Relaxed crystal structures

Ag9GaS6 (P213), relaxed in r2SCAN+rVV10:
{"group": "P2_13", "cell": {"a": 10.81}, "sites": [["Ga", "4a", 0.5033, 0.5033, 0.5033], ["S", "4a", 0.623, 0.623, 0.623], ["S", "12b", 0.6185, 0.3669, 0.3924], ["S", "4a", -0.034, -0.034, -0.034], ["S", "4a", 0.2281, 0.2281, 0.2281], ["Ag", "12b", 0.0387, 0.1708, -0.0826], ["Ag", "12b", 0.2192, 0.3114, 0.4484], ["Ag", "12b", 0.2748, 0.2868, 0.0038]]}

AgGaTeS (Pmm2), relaxed in r2SCAN+rVV10:
{"group": "Pmm2", "cell": {"a": 4.187, "b": 3.905, "c": 6.223}, "sites": [["Ga", "1a", 0, 0, 0], ["S", "1b", 0, 0.5, 0.212], ["Ag", "1d", 0.5, 0.5, 0.4326], ["Te", "1c", 0.5, 0, 0.7518]]}

AgGaTeS (I212121), relaxed in r2SCAN+rVV10:
{"group": "I2_12_12_1", "cell": {"a": 6.27, "b": 5.798, "c": 11.108}, "sites": [["Ag", "4c", 0, 0.25, 0.1604], ["Ga", "4c", 0, 0.25, 0.6331], ["S", "4a", 0.6987, 0, 0.25], ["Te", "4b", 0.25, 0.9982, 0]]}

Ag5Ga5Te6S4 (P2), relaxed in r2SCAN+rVV10:
{"group": "P2", "cell": {"a": 6.061, "b": 6.117, "c": 14.54, "beta": 103.45}, "sites": [["Ga", "1a", 0, 0.035, 0], ["Ag", "1c", 0.5, 0.4694, 0], ["S", "2e", 0.2869, 0.2357, 0.0974], ["Te", "2e", 0.8064, 0.7776, 0.1003], ["Ga", "2e", 0.5675, 0.0196, 0.1907], ["Ag", "2e", 0.1605, 0.5163, 0.2009], ["S", "2e", 0.4297, 0.7936, 0.293], ["Te", "2e", 0.863, 0.29, 0.2894], ["Ga", "2e", 0.6967, 0.5708, 0.3905], ["Ag", "2e", 0.2282, 1.0376, 0.3858], ["Te", "1d", 0.5, 0.3402, 0.5], ["Te", "1b", 0, 0.8138, 0.5]]}

Ag9GaTe2S4 (P213), relaxed in r2SCAN+rVV10:
{"group": "P2_13", "cell": {"a": 11.026}, "sites": [["Ga", "4a", 0.4921, 0.4921, 0.4921], ["S", "4a", 0.6126, 0.6126, 0.6126], ["S", "12b", 0.607, 0.3767, 0.3654], ["Te", "4a", -0.0319, -0.0319, -0.0319], ["Te", "4a", 0.2268, 0.2268, 0.2268], ["Ag", "12b", 0.0905, 0.1928, -0.0229], ["Ag", "12b", 0.2201, 0.2513, 0.4763], ["Ag", "12b", 0.3294, 0.311, 0.0001]]}

Ag9GaTeS5 (P213), relaxed in r2SCAN+rVV10:
{"group": "P2_13", "cell": {"a": 10.844}, "sites": [["Ga", "4a", 0.4937, 0.4937, 0.4937], ["S", "4a", 0.6151, 0.6151, 0.6151], ["S", "12b", 0.6103, 0.372, 0.3698], ["Te", "4a", -0.0372, -0.0372, -0.0372], ["S", "4a", 0.2227, 0.2227, 0.2227], ["Ag", "12b", 0.0871, 0.1864, -0.0319], ["Ag", "12b", 0.2322, 0.2543, 0.4554], ["Ag", "12b", 0.3208, 0.3078, 0.0105]]}

Ag5Ga5Te6S4 (C222), relaxed in r2SCAN+rVV10:
{"group": "C222", "cell": {"a": 28.153, "b": 5.944, "c": 6.282}, "sites": [["Ga", "2a", 0, 0, 0], ["Ag", "2c", 0.5, 0, 0.5], ["S", "8l", 0.0418, 0.2455, 0.2116], ["Ga", "4e", 0.584, 0, 0], ["Ag", "4f", 0.0807, 0, 0.5], ["Te", "8l", 0.1384, 0.2633, 0.7493], ["Ga", "4f", 0.6935, 0, 0.5], ["Ag", "4e", 0.1949, 0, 0], ["Te", "4k", 0.25, 0.25, 0.2684]]}

Ag5Ga5Te6S4 (I-42d), relaxed in r2SCAN+rVV10:
{"group": "I-42d", "cell": {"a": 6.12, "c": 55.847}, "sites": [["Ga", "4a", 0, 0, 0], ["Ag", "4b", 0, 0, 0.5], ["Ga", "8c", 0, 0, 0.294], ["Ag", "8c", 0, 0, 0.2138], ["Ga", "8c", 0, 0, 0.4021], ["Ag", "8c", 0, 0, 0.0951], ["S", "16e", 0.2601, 0.1972, 0.0203], ["Te", "16e", 0.2571, 0.731, 0.0685], ["Te", "8d", 0.2525, 0.25, 0.125]]}

Ag2S (P212121), relaxed in r2SCAN+rVV10:
{"group": "P2_12_12_1", "cell": {"a": 4.32, "b": 6.871, "c": 7.248}, "sites": [["Ag", "4a", 0.1555, 0.3878, 0.4574], ["Ag", "4a", 0.4907, 0.2267, 0.1422], ["S", "4a", 0.1209, 0.0039, 0.3413]]}
